Relaxed structures from a DFT study of Au on Se's site in free-standing monolayer 2H-WSe2

They can include metastable forms and reference structures, such as a clean host or a free molecule. Learned potentials proposed many of the starting structures, and made any amorphous part.

A slab (AuSe71W36, charge +2, net moment 1 μB), relaxed in r2SCAN+rVV10:
108
Lattice="19.7951 0 0 -9.8975 17.143 0 0 0 19" pbc="T T F"
Se 0.002 1.906 7.718
Se 3.299 1.918 7.705
Se 6.594 1.908 7.734
Se 9.898 1.91 7.739
Se 13.202 1.908 7.733
Se 16.498 1.918 7.706
Se -1.659 4.749 7.702
Se 1.66 4.75 7.702
Se 4.95 4.763 7.739
Se 8.251 4.761 7.74
Se 11.545 4.762 7.74
Se 14.847 4.764 7.739
Se -3.305 7.612 7.735
Se 0.001 7.608 7.74
Se 3.306 7.612 7.735
Se 6.598 7.618 7.739
Se 9.898 7.622 7.741
Se 13.198 7.617 7.739
Se -4.95 10.477 7.74
Se -1.648 10.471 7.734
Se 1.649 10.471 7.734
Se 4.952 10.476 7.739
Se 8.252 10.474 7.741
Se 11.544 10.475 7.741
Se -6.602 13.332 7.738
Se -3.305 13.332 7.735
Se 0.001 13.335 7.735
Se 3.305 13.331 7.734
Se 6.603 13.332 7.737
Se 9.899 13.336 7.738
Se -8.264 16.185 7.707
Se -4.957 16.198 7.737
Se -1.65 16.192 7.736
Se 1.65 16.192 7.735
Se 4.959 16.197 7.735
Se 8.266 16.185 7.707
W 0.001 0 9.363
W 3.265 0.015 9.387
W 6.596 0.006 9.401
W 9.898 0.005 9.402
W 13.201 0.005 9.4
W 16.531 0.016 9.387
W 1.656 2.86 9.358
W 4.942 2.856 9.402
W 8.241 2.855 9.406
W 11.555 2.855 9.405
W 14.854 2.856 9.401
W 18.142 2.859 9.358
W -3.287 5.704 9.401
W 0 5.671 9.386
W 3.287 5.703 9.401
W 6.602 5.714 9.407
W 9.898 5.718 9.408
W 13.195 5.713 9.407
W -4.948 8.57 9.406
W -1.657 8.563 9.4
W 1.658 8.563 9.4
W 4.949 8.57 9.406
W 8.245 8.569 9.409
W 11.551 8.57 9.408
W -3.295 11.426 9.403
W 0 11.427 9.4
W 3.297 11.426 9.403
W 6.604 11.428 9.407
W 9.898 11.434 9.408
W 13.193 11.428 9.407
W -8.249 14.295 9.404
W -4.954 14.291 9.401
W -1.655 14.284 9.401
W 1.656 14.284 9.4
W 4.955 14.291 9.4
W 8.252 14.294 9.403
Se 3.269 1.903 11.056
Se 6.59 1.903 11.072
Se 9.899 1.907 11.071
Se 13.207 1.903 11.071
Se 16.527 1.902 11.056
Se -1.63 4.731 11.059
Se 1.63 4.731 11.06
Se 4.947 4.762 11.068
Se 8.25 4.759 11.074
Se 11.547 4.759 11.074
Se 14.85 4.762 11.068
Se -3.297 7.61 11.07
Se 0.001 7.597 11.052
Se 3.298 7.609 11.07
Se 6.595 7.617 11.076
Se 9.898 7.622 11.076
Se 13.2 7.617 11.076
Se -4.947 10.478 11.071
Se -1.645 10.469 11.068
Se 1.647 10.47 11.068
Se 4.949 10.478 11.071
Se 8.25 10.476 11.075
Se 11.546 10.476 11.075
Se -6.599 13.339 11.07
Se -3.304 13.334 11.069
Se 0.001 13.335 11.065
Se 3.305 13.334 11.068
Se 6.6 13.339 11.069
Se 9.898 13.339 11.073
Se -8.264 16.219 11.06
Se -4.966 16.204 11.057
Se -1.651 16.191 11.067
Se 1.653 16.191 11.066
Se 4.968 16.203 11.056
Se 8.266 16.218 11.059
Au 0.002 1.912 11.298

A slab (AuSe71W36, charge +1), relaxed in r2SCAN+rVV10:
108
Lattice="19.7951 0 0 -9.8975 17.143 0 0 0 19" pbc="T T F"
Se 0.001 1.904 7.717
Se 3.3 1.92 7.708
Se 6.599 1.91 7.742
Se 9.898 1.908 7.748
Se 13.197 1.91 7.741
Se 16.497 1.92 7.707
Se -1.663 4.753 7.707
Se 1.663 4.752 7.708
Se 4.952 4.763 7.745
Se 8.25 4.764 7.749
Se 11.546 4.764 7.748
Se 14.844 4.763 7.745
Se -3.304 7.616 7.742
Se 0 7.61 7.742
Se 3.304 7.615 7.742
Se 6.601 7.619 7.748
Se 13.194 7.619 7.748
Se -4.951 10.474 7.748
Se -1.651 10.473 7.741
Se 1.652 10.473 7.741
Se 4.952 10.474 7.748
Se 8.25 10.474 7.748
Se 11.546 10.474 7.749
Se -6.603 13.33 7.742
Se -3.302 13.333 7.741
Se 0 13.333 7.743
Se 3.302 13.332 7.741
Se 6.604 13.33 7.742
Se 9.898 13.33 7.745
Se -8.262 16.183 7.708
Se -4.956 16.194 7.743
Se -1.651 16.193 7.741
Se 1.651 16.193 7.741
Se 4.957 16.194 7.742
Se 8.263 16.183 7.708
Se 9.898 7.619 7.752
W 3.266 0.019 9.388
W 6.595 0.006 9.405
W 9.898 0 9.409
W 13.201 0.006 9.404
W 16.53 0.019 9.387
W -1.651 2.858 9.357
W 1.653 2.858 9.358
W 4.94 2.855 9.406
W 8.245 2.859 9.413
W 11.551 2.859 9.413
W 14.855 2.854 9.405
W -3.293 5.707 9.405
W 0 5.675 9.387
W 3.293 5.707 9.405
W 6.6 5.715 9.414
W 9.898 5.714 9.417
W 13.196 5.714 9.414
W -1.653 8.565 9.405
W 1.653 8.564 9.405
W 4.949 8.567 9.413
W 8.248 8.571 9.417
W 11.548 8.571 9.417
W 14.846 8.567 9.413
W -3.299 11.428 9.409
W 0.001 11.424 9.406
W 3.3 11.428 9.409
W 6.602 11.43 9.413
W 9.898 11.427 9.414
W 13.194 11.43 9.413
W -8.25 14.294 9.405
W -4.955 14.285 9.405
W -1.653 14.287 9.406
W 1.653 14.287 9.406
W 4.956 14.285 9.405
W 8.251 14.294 9.405
W -9.897 17.14 9.357
Se 3.266 1.904 11.057
Se 6.59 1.904 11.074
Se 9.898 1.904 11.076
Se 13.205 1.904 11.074
Se 16.53 1.903 11.057
Se -1.632 4.732 11.056
Se 1.632 4.732 11.057
Se 4.946 4.76 11.073
Se 8.247 4.761 11.082
Se 11.549 4.76 11.081
Se 14.85 4.76 11.072
Se -3.295 7.611 11.074
Se 0 7.595 11.056
Se 3.295 7.611 11.074
Se 6.597 7.618 11.082
Se 9.898 7.619 11.083
Se 13.199 7.618 11.081
Se -4.948 10.476 11.076
Se -1.648 10.471 11.072
Se 1.649 10.471 11.072
Se 4.949 10.476 11.076
Se 8.248 10.478 11.082
Se 11.548 10.477 11.082
Se -6.602 13.34 11.074
Se -3.302 13.336 11.072
Se 0.001 13.333 11.069
Se 3.303 13.336 11.072
Se 6.603 13.34 11.074
Se 9.898 13.337 11.073
Se -8.264 16.22 11.057
Se -4.969 16.202 11.057
Se -1.654 16.192 11.072
Se 1.655 16.192 11.072
Se 4.97 16.202 11.056
Se 8.265 16.22 11.057
Au 0.001 1.904 11.293

A slab (AuSe71W36, net moment 1 μB), relaxed in r2SCAN+rVV10:
108
Lattice="19.7951 0 0 -9.8975 17.143 0 0 0 19" pbc="T T F"
Se 16.491 1.915 7.737
Se -1.665 4.788 7.714
Se -8.232 16.162 7.714
Se 8.254 16.18 7.737
Se -0.018 1.894 7.766
Se 3.285 1.915 7.751
Se 6.591 1.908 7.773
Se 9.895 1.907 7.776
Se 13.196 1.909 7.766
Se 1.652 4.744 7.751
Se 4.941 4.757 7.78
Se 8.241 4.76 7.778
Se 11.542 4.762 7.772
Se 14.841 4.766 7.763
Se -3.304 7.629 7.758
Se 0.003 7.619 7.765
Se 3.299 7.611 7.773
Se 6.594 7.613 7.778
Se 9.892 7.615 7.775
Se 13.193 7.62 7.766
Se -4.947 10.476 7.764
Se -1.645 10.48 7.762
Se 1.655 10.477 7.768
Se 4.95 10.472 7.776
Se 8.246 10.47 7.772
Se 11.546 10.471 7.766
Se -6.591 13.323 7.758
Se -3.293 13.334 7.762
Se 0.006 13.336 7.769
Se 3.305 13.335 7.77
Se 6.602 13.329 7.766
Se 9.899 13.325 7.763
Se -4.946 16.192 7.765
Se -1.646 16.194 7.768
Se 1.655 16.194 7.77
Se 4.961 16.197 7.772
W 6.599 0.001 9.432
W 9.9 0 9.437
W 13.203 0.006 9.433
W 16.525 0.016 9.418
W 1.629 2.845 9.408
W 4.934 2.848 9.44
W -1.667 2.927 9.374
W 8.241 2.856 9.441
W 11.55 2.858 9.437
W 14.851 2.859 9.423
W -3.292 5.723 9.419
W -0.014 5.694 9.415
W 3.285 5.705 9.44
W 6.592 5.71 9.444
W 9.894 5.711 9.441
W 13.194 5.718 9.432
W -4.95 8.572 9.429
W -1.653 8.574 9.425
W 1.651 8.571 9.432
W 4.945 8.565 9.442
W 8.244 8.568 9.441
W 11.547 8.57 9.435
W -6.598 11.426 9.429
W -3.295 11.43 9.428
W 0.003 11.428 9.431
W 3.301 11.43 9.437
W 6.601 11.429 9.438
W 9.9 11.423 9.432
W -8.236 14.286 9.419
W -4.947 14.28 9.425
W -1.648 14.287 9.431
W 1.656 14.289 9.435
W 4.958 14.287 9.433
W 8.253 14.288 9.423
W -9.845 17.091 9.373
W -6.622 17.14 9.415
Se 3.258 1.887 11.089
Se 6.588 1.899 11.103
Se 9.898 1.904 11.102
Se 13.209 1.908 11.098
Se 16.538 1.924 11.074
Se 1.615 4.735 11.089
Se -1.643 4.765 11.096
Se 4.936 4.754 11.105
Se 8.244 4.759 11.108
Se 11.55 4.762 11.102
Se 14.852 4.766 11.086
Se -3.298 7.62 11.091
Se -0.004 7.608 11.082
Se 3.29 7.612 11.103
Se 6.594 7.616 11.108
Se 9.897 7.618 11.103
Se 13.199 7.62 11.098
Se -4.946 10.477 11.093
Se -1.648 10.475 11.094
Se 1.649 10.475 11.099
Se 4.949 10.476 11.102
Se 8.25 10.477 11.102
Se 11.55 10.476 11.098
Se -6.596 13.332 11.091
Se -3.299 13.334 11.094
Se 0.003 13.334 11.096
Se 3.307 13.338 11.1
Se 6.609 13.341 11.098
Se 9.904 13.335 11.086
Se -8.241 16.194 11.096
Se -4.959 16.192 11.082
Se -1.65 16.19 11.099
Se 1.658 16.194 11.1
Se 4.972 16.203 11.085
Se 8.286 16.216 11.074
Au -0.032 1.885 11.286

A slab (AuSe71W36, charge +1), relaxed in HSE06:
108
Lattice="19.7233 0 0 -9.8616 17.0809 0 0 0 19" pbc="T T F"
Se 0 1.898 7.686
Se 3.283 1.916 7.684
Se 6.572 1.903 7.712
Se 9.861 1.901 7.716
Se 13.151 1.903 7.711
Se 16.442 1.915 7.684
Se -1.657 4.733 7.683
Se 1.656 4.732 7.684
Se 4.931 4.745 7.716
Se 8.218 4.746 7.717
Se 11.504 4.746 7.716
Se 14.791 4.745 7.715
Se -3.291 7.588 7.711
Se 0 7.582 7.712
Se 3.291 7.587 7.712
Se 6.576 7.591 7.717
Se 9.862 7.591 7.719
Se 13.147 7.591 7.716
Se -4.934 10.436 7.716
Se -1.645 10.436 7.71
Se 1.646 10.436 7.71
Se 4.934 10.436 7.716
Se 8.219 10.436 7.716
Se 11.504 10.436 7.716
Se -6.58 13.283 7.712
Se -3.29 13.285 7.71
Se 0 13.285 7.711
Se 3.291 13.285 7.71
Se 6.58 13.284 7.712
Se 9.862 13.283 7.715
Se -8.235 16.127 7.684
Se -4.939 16.136 7.713
Se -1.646 16.134 7.71
Se 1.645 16.134 7.71
Se 4.94 16.137 7.712
Se 8.237 16.127 7.684
W 0.001 0.008 9.332
W -1.637 2.844 9.331
W 1.637 2.843 9.332
W 3.255 0.019 9.357
W 6.57 0.006 9.371
W 9.861 0 9.373
W 13.153 0.005 9.37
W 16.47 0.018 9.356
W 4.921 2.845 9.374
W 8.214 2.849 9.378
W 11.509 2.848 9.377
W 14.802 2.844 9.373
W -3.282 5.687 9.373
W -0.001 5.657 9.356
W 3.28 5.687 9.374
W 6.575 5.694 9.379
W 9.862 5.693 9.38
W 13.148 5.693 9.378
W -1.647 8.534 9.371
W 1.647 8.534 9.371
W 4.931 8.536 9.378
W 8.218 8.54 9.38
W 11.506 8.54 9.38
W 14.793 8.536 9.377
W -3.287 11.387 9.373
W 0 11.383 9.371
W 3.288 11.387 9.373
W 6.578 11.389 9.377
W 9.862 11.386 9.379
W 13.145 11.389 9.377
W -8.221 14.242 9.373
W -4.938 14.234 9.371
W -1.647 14.236 9.371
W 1.647 14.236 9.371
W 4.938 14.234 9.37
W 8.222 14.243 9.373
Se 3.255 1.896 11.023
Se 6.567 1.897 11.036
Se 9.861 1.897 11.036
Se 13.156 1.897 11.035
Se 16.469 1.895 11.021
Se -1.626 4.719 11.022
Se 1.624 4.718 11.022
Se 4.928 4.744 11.037
Se 8.217 4.744 11.042
Se 11.506 4.743 11.041
Se 14.794 4.743 11.036
Se -3.283 7.586 11.036
Se 0 7.571 11.02
Se 3.283 7.586 11.036
Se 6.573 7.591 11.042
Se 9.862 7.591 11.042
Se 13.15 7.59 11.041
Se -4.93 10.438 11.036
Se -1.642 10.434 11.033
Se 1.643 10.434 11.033
Se 4.93 10.439 11.037
Se 8.218 10.439 11.042
Se 11.505 10.439 11.041
Se -6.578 13.291 11.036
Se -3.29 13.288 11.033
Se 0 13.285 11.03
Se 3.291 13.288 11.033
Se 6.578 13.291 11.036
Se 9.862 13.287 11.036
Se -4.95 16.142 11.02
Se -1.648 16.133 11.033
Se 1.648 16.133 11.033
Se 4.95 16.142 11.019
Se -8.232 16.161 11.022
Se 8.233 16.161 11.022
Au 0.002 1.899 11.317

A slab (AuSe71W36, net moment 1 μB), relaxed in HSE06:
108
Lattice="19.7233 0 0 -9.8616 17.0809 0 0 0 19" pbc="T T F"
Se -0.018 1.888 7.731
Se 3.271 1.91 7.727
Se 6.567 1.902 7.746
Se 9.858 1.9 7.749
Se 13.147 1.902 7.739
Se 16.43 1.907 7.712
Se 1.646 4.722 7.729
Se 11.499 4.745 7.745
Se 14.786 4.749 7.736
Se -1.66 4.77 7.69
Se -3.293 7.601 7.732
Se 0.002 7.591 7.738
Se 3.287 7.582 7.747
Se 9.856 7.589 7.749
Se 13.144 7.593 7.74
Se -4.93 10.439 7.738
Se -1.64 10.442 7.736
Se 1.649 10.439 7.743
Se 8.215 10.433 7.747
Se 11.504 10.434 7.741
Se -6.569 13.276 7.733
Se -3.282 13.285 7.736
Se 0.006 13.288 7.743
Se 3.293 13.287 7.745
Se 6.578 13.282 7.741
Se 9.862 13.278 7.739
Se -8.206 16.106 7.692
Se -4.929 16.133 7.738
Se -1.64 16.135 7.741
Se 1.648 16.135 7.744
Se 4.943 16.138 7.745
Se 8.228 16.124 7.717
Se 4.923 4.74 7.754
Se 8.211 4.743 7.751
Se 6.57 7.586 7.752
Se 4.932 10.434 7.751
W -1.655 2.912 9.343
W -9.806 17.045 9.349
W 6.575 0.001 9.402
W 9.864 0 9.406
W 13.155 0.006 9.403
W 16.464 0.017 9.39
W 1.616 2.825 9.381
W 4.915 2.839 9.41
W 8.211 2.846 9.411
W 11.507 2.848 9.407
W 14.796 2.85 9.392
W -3.282 5.702 9.389
W -0.013 5.674 9.386
W 3.273 5.683 9.41
W 6.568 5.689 9.414
W 9.857 5.691 9.41
W 13.145 5.698 9.401
W -4.933 8.542 9.399
W -1.647 8.543 9.395
W 1.645 8.539 9.403
W 4.926 8.534 9.412
W 8.214 8.538 9.411
W 11.504 8.54 9.405
W -6.574 11.385 9.4
W -3.284 11.389 9.398
W 0.002 11.387 9.401
W 3.289 11.389 9.407
W 6.577 11.389 9.409
W 9.864 11.383 9.403
W -8.208 14.235 9.392
W -4.93 14.229 9.395
W -1.642 14.235 9.401
W 1.65 14.237 9.405
W 4.94 14.236 9.404
W 8.224 14.236 9.395
W -6.596 17.078 9.386
Se 16.476 1.919 11.04
Se -0.005 7.581 11.049
Se -4.94 16.133 11.049
Se 8.256 16.159 11.041
Se 3.248 1.878 11.056
Se 6.564 1.892 11.069
Se 9.862 1.897 11.068
Se 13.16 1.902 11.064
Se -1.638 4.748 11.061
Se 1.607 4.715 11.054
Se 4.919 4.737 11.072
Se 8.214 4.741 11.074
Se 11.507 4.745 11.068
Se 14.796 4.749 11.053
Se -3.287 7.592 11.057
Se 3.277 7.584 11.07
Se 6.57 7.589 11.075
Se 9.861 7.591 11.07
Se 13.15 7.593 11.065
Se -4.928 10.439 11.06
Se -1.643 10.437 11.06
Se 1.643 10.437 11.065
Se 4.931 10.438 11.069
Se 8.22 10.439 11.07
Se 11.508 10.438 11.066
Se -6.572 13.285 11.058
Se -3.287 13.286 11.06
Se 0.002 13.286 11.062
Se 3.294 13.29 11.067
Se 6.584 13.294 11.066
Se 9.868 13.287 11.056
Se -8.209 16.136 11.064
Se -1.644 16.131 11.064
Se 1.651 16.135 11.066
Se 4.953 16.145 11.053
Au -0.031 1.882 11.311

A slab (AuSe71W36, charge -1, net moment 2 μB), relaxed in r2SCAN+rVV10:
108
Lattice="19.7951 0 0 -9.8975 17.143 0 0 0 19" pbc="T T F"
Se 3.32 1.903 7.748
Se 16.477 1.902 7.748
Se -1.656 4.781 7.747
Se 1.657 4.782 7.748
Se -8.235 16.176 7.748
Se 8.235 16.174 7.746
Se 0.002 1.905 7.814
Se 6.604 1.904 7.782
Se 9.897 1.904 7.79
Se 13.191 1.903 7.781
Se 4.951 4.763 7.786
Se 8.249 4.762 7.788
Se 11.546 4.762 7.788
Se 14.845 4.762 7.786
Se -3.301 7.624 7.781
Se 0.001 7.62 7.786
Se 3.302 7.625 7.781
Se 6.6 7.62 7.788
Se 9.898 7.619 7.792
Se 13.197 7.62 7.788
Se -4.948 10.476 7.789
Se -1.649 10.479 7.784
Se 1.65 10.479 7.784
Se 4.949 10.477 7.789
Se 8.248 10.475 7.787
Se 11.548 10.475 7.788
Se -6.594 13.329 7.781
Se -3.296 13.332 7.784
Se 0 13.333 7.788
Se 3.297 13.333 7.784
Se 6.595 13.329 7.781
Se 9.899 13.332 7.785
Se -4.948 16.191 7.786
Se -1.647 16.189 7.785
Se 1.647 16.189 7.784
Se 4.949 16.19 7.786
W 3.288 0.009 9.437
W 6.604 0 9.447
W 13.192 -0.001 9.447
W 16.51 0.006 9.436
W 4.949 2.847 9.441
W 14.847 2.845 9.44
W 1.707 2.892 9.401
W 18.091 2.89 9.399
W -3.289 5.719 9.44
W 0 5.7 9.437
W 3.289 5.721 9.44
W -1.652 8.575 9.447
W 1.652 8.576 9.447
W 9.898 11.427 9.45
W -8.237 14.292 9.439
W -4.946 14.281 9.447
W 4.947 14.281 9.446
W 8.239 14.292 9.439
W 9.896 17.077 9.4
W 8.247 2.857 9.452
W 11.548 2.856 9.452
W 6.6 5.716 9.45
W 9.898 5.712 9.455
W 13.196 5.715 9.45
W -4.947 8.57 9.452
W 4.949 8.572 9.452
W 8.247 8.573 9.454
W 11.549 8.572 9.454
W -6.598 11.43 9.452
W -3.296 11.43 9.451
W 0.001 11.427 9.45
W 3.297 11.431 9.451
W 6.599 11.43 9.451
W -1.65 14.286 9.451
W 1.651 14.286 9.45
W 0 17.139 9.452
Se 3.281 1.906 11.108
Se 6.593 1.903 11.113
Se 9.898 1.903 11.115
Se 13.202 1.902 11.113
Se 16.516 1.904 11.107
Se -1.639 4.746 11.108
Se 1.639 4.748 11.109
Se 4.941 4.758 11.102
Se 8.245 4.761 11.117
Se 11.55 4.76 11.117
Se 14.855 4.756 11.101
Se -3.294 7.615 11.113
Se 0 7.61 11.1
Se 3.295 7.616 11.113
Se 6.597 7.618 11.117
Se 9.898 7.619 11.117
Se 13.2 7.617 11.117
Se -4.947 10.477 11.114
Se -1.648 10.475 11.115
Se 1.649 10.475 11.116
Se 4.948 10.478 11.115
Se 8.249 10.48 11.117
Se 11.547 10.479 11.117
Se -6.599 13.339 11.113
Se -3.299 13.334 11.116
Se 0.001 13.333 11.113
Se 3.301 13.335 11.115
Se 6.6 13.339 11.112
Se 9.899 13.343 11.101
Se -8.257 16.209 11.106
Se -4.957 16.195 11.1
Se -1.651 16.19 11.116
Se 1.651 16.19 11.116
Se 4.958 16.195 11.099
Se 8.257 16.207 11.108
Au 0.004 1.902 11.254

A slab (AuSe71W36, charge -1), relaxed in r2SCAN+rVV10:
108
Lattice="19.7951 0 0 -9.8975 17.143 0 0 0 19" pbc="T T F"
Se -1.652 4.801 7.725
Se 1.65 4.797 7.728
Se -8.232 16.142 7.727
Se 8.236 16.144 7.73
Se -0.002 1.867 7.782
Se 3.252 1.919 7.785
Se 6.581 1.908 7.787
Se 9.898 1.909 7.797
Se 13.214 1.908 7.787
Se 16.542 1.919 7.785
Se 4.935 4.755 7.791
Se 8.241 4.755 7.798
Se 11.553 4.755 7.798
Se 14.858 4.756 7.79
Se -3.3 7.627 7.776
Se 3.299 7.625 7.778
Se 6.594 7.607 7.787
Se 9.897 7.603 7.792
Se 13.201 7.608 7.785
Se 0.001 7.653 7.76
Se -4.946 10.472 7.778
Se -1.65 10.493 7.77
Se 1.652 10.493 7.771
Se 4.946 10.471 7.779
Se 8.244 10.456 7.779
Se 11.551 10.456 7.778
Se -6.589 13.313 7.765
Se -3.297 13.34 7.774
Se 0.001 13.348 7.778
Se 3.3 13.34 7.775
Se 6.591 13.314 7.767
Se 9.898 13.302 7.761
Se -4.956 16.196 7.773
Se -1.651 16.201 7.785
Se 1.654 16.201 7.786
Se 4.959 16.197 7.776
W 6.588 0.001 9.447
W 13.209 0.002 9.448
W 4.925 2.853 9.447
W 14.869 2.854 9.446
W -1.57 2.975 9.405
W 1.566 2.967 9.408
W -3.273 5.724 9.442
W -0.002 5.742 9.419
W 3.272 5.721 9.444
W -4.946 8.571 9.446
W -1.65 8.591 9.434
W 1.65 8.59 9.435
W 4.945 8.57 9.447
W -3.298 11.436 9.439
W 0.001 11.44 9.438
W 3.299 11.436 9.44
W 6.597 11.419 9.441
W 9.898 11.407 9.436
W 13.199 11.419 9.44
W -4.951 14.284 9.434
W -1.652 14.293 9.443
W 1.654 14.293 9.444
W 4.953 14.285 9.436
W 8.243 14.265 9.419
W 11.555 14.264 9.418
W 9.904 17.031 9.37
W -6.635 17.112 9.426
W 6.638 17.116 9.429
W 9.898 0.001 9.454
W 8.235 2.85 9.46
W 11.56 2.851 9.46
W 6.585 5.71 9.456
W 9.897 5.704 9.46
W 13.209 5.711 9.455
W 8.243 8.559 9.451
W 11.552 8.559 9.45
Se 3.203 1.913 11.061
Se 6.57 1.899 11.118
Se 9.898 1.903 11.12
Se 13.226 1.901 11.118
Se 16.592 1.917 11.061
Se -1.603 4.797 11.13
Se 1.599 4.794 11.128
Se 4.921 4.756 11.11
Se 8.237 4.756 11.121
Se 11.557 4.756 11.121
Se 14.873 4.758 11.108
Se -3.288 7.627 11.105
Se 0 7.641 11.092
Se 3.287 7.625 11.106
Se 6.589 7.615 11.117
Se 9.898 7.612 11.117
Se 13.206 7.616 11.116
Se -4.945 10.478 11.106
Se -1.648 10.488 11.103
Se 1.649 10.488 11.104
Se 4.946 10.478 11.107
Se 8.247 10.469 11.108
Se 11.549 10.469 11.107
Se -6.599 13.329 11.099
Se -3.304 13.34 11.104
Se 0.001 13.341 11.105
Se 3.306 13.34 11.106
Se 6.602 13.33 11.1
Se 9.899 13.319 11.085
Se -8.269 16.172 11.097
Se -4.972 16.193 11.097
Se -1.657 16.194 11.112
Se 1.659 16.194 11.113
Se 4.975 16.195 11.098
Se 8.277 16.174 11.096
Au -0.003 1.832 11.275

A slab (AuSe71W36, charge -1, net moment 2 μB), relaxed in HSE06:
108
Lattice="19.7233 0 0 -9.8616 17.0809 0 0 0 19" pbc="T T F"
Se 3.306 1.895 7.721
Se 6.581 1.897 7.75
Se 13.144 1.897 7.75
Se 16.418 1.895 7.721
Se -1.65 4.762 7.721
Se 1.651 4.762 7.721
Se -3.289 7.597 7.75
Se 3.289 7.597 7.75
Se -6.57 13.281 7.75
Se 6.571 13.281 7.75
Se -8.207 16.117 7.721
Se 8.207 16.117 7.721
Se 0 1.898 7.775
Se 9.862 1.897 7.757
Se 4.933 4.745 7.754
Se 8.219 4.744 7.756
Se 11.505 4.744 7.756
Se 14.792 4.745 7.754
Se 0 7.591 7.756
Se 6.575 7.592 7.756
Se 9.862 7.591 7.759
Se 13.149 7.592 7.756
Se -4.93 10.439 7.757
Se -1.643 10.441 7.753
Se 1.643 10.44 7.753
Se 4.93 10.439 7.757
Se 8.217 10.438 7.756
Se 11.506 10.438 7.756
Se -3.285 13.284 7.753
Se 0 13.285 7.756
Se 3.285 13.284 7.753
Se 9.862 13.284 7.754
Se -4.931 16.132 7.755
Se -1.641 16.13 7.753
Se 1.642 16.13 7.753
Se 4.932 16.132 7.756
W 3.276 0.006 9.404
W 6.58 0 9.412
W 13.144 0 9.413
W 16.448 0.006 9.404
W 4.933 2.837 9.406
W 8.218 2.846 9.416
W 11.507 2.846 9.416
W 14.791 2.837 9.406
W 1.691 2.874 9.368
W 18.033 2.874 9.368
W -3.279 5.7 9.406
W 0.001 5.68 9.404
W 3.28 5.7 9.406
W 6.577 5.694 9.415
W 9.862 5.692 9.418
W 13.148 5.695 9.415
W -4.929 8.54 9.416
W -1.646 8.544 9.413
W 1.647 8.544 9.412
W 4.93 8.54 9.416
W 8.217 8.541 9.418
W 11.507 8.541 9.418
W -6.574 11.388 9.416
W -3.284 11.389 9.416
W 0 11.387 9.415
W 3.284 11.389 9.416
W 6.574 11.388 9.416
W 9.862 11.385 9.415
W -8.209 14.237 9.406
W -4.929 14.23 9.412
W -1.644 14.234 9.415
W 1.644 14.234 9.415
W 4.929 14.23 9.412
W 8.209 14.237 9.406
W 9.861 17.026 9.368
W 0 17.077 9.416
Se 3.27 1.898 11.069
Se 6.57 1.896 11.075
Se 9.862 1.896 11.076
Se 13.154 1.896 11.075
Se 16.454 1.898 11.069
Se -1.635 4.729 11.069
Se 1.636 4.729 11.07
Se 4.925 4.74 11.064
Se 8.216 4.743 11.078
Se 11.508 4.744 11.078
Se 14.8 4.741 11.064
Se -3.283 7.588 11.075
Se 0 7.583 11.063
Se 3.284 7.588 11.075
Se 6.573 7.59 11.078
Se 9.862 7.591 11.078
Se 13.151 7.59 11.078
Se -4.929 10.439 11.076
Se -1.642 10.437 11.077
Se 1.643 10.437 11.077
Se 4.93 10.439 11.076
Se 8.218 10.441 11.078
Se 11.505 10.441 11.078
Se -6.575 13.29 11.075
Se -3.287 13.286 11.077
Se 0 13.285 11.075
Se 3.288 13.286 11.077
Se 6.575 13.29 11.075
Se 9.862 13.293 11.064
Se -8.227 16.147 11.069
Se -4.938 16.136 11.063
Se -1.645 16.132 11.077
Se 1.645 16.132 11.077
Se 4.938 16.136 11.063
Se 8.227 16.146 11.07
Au 0.001 1.897 11.279
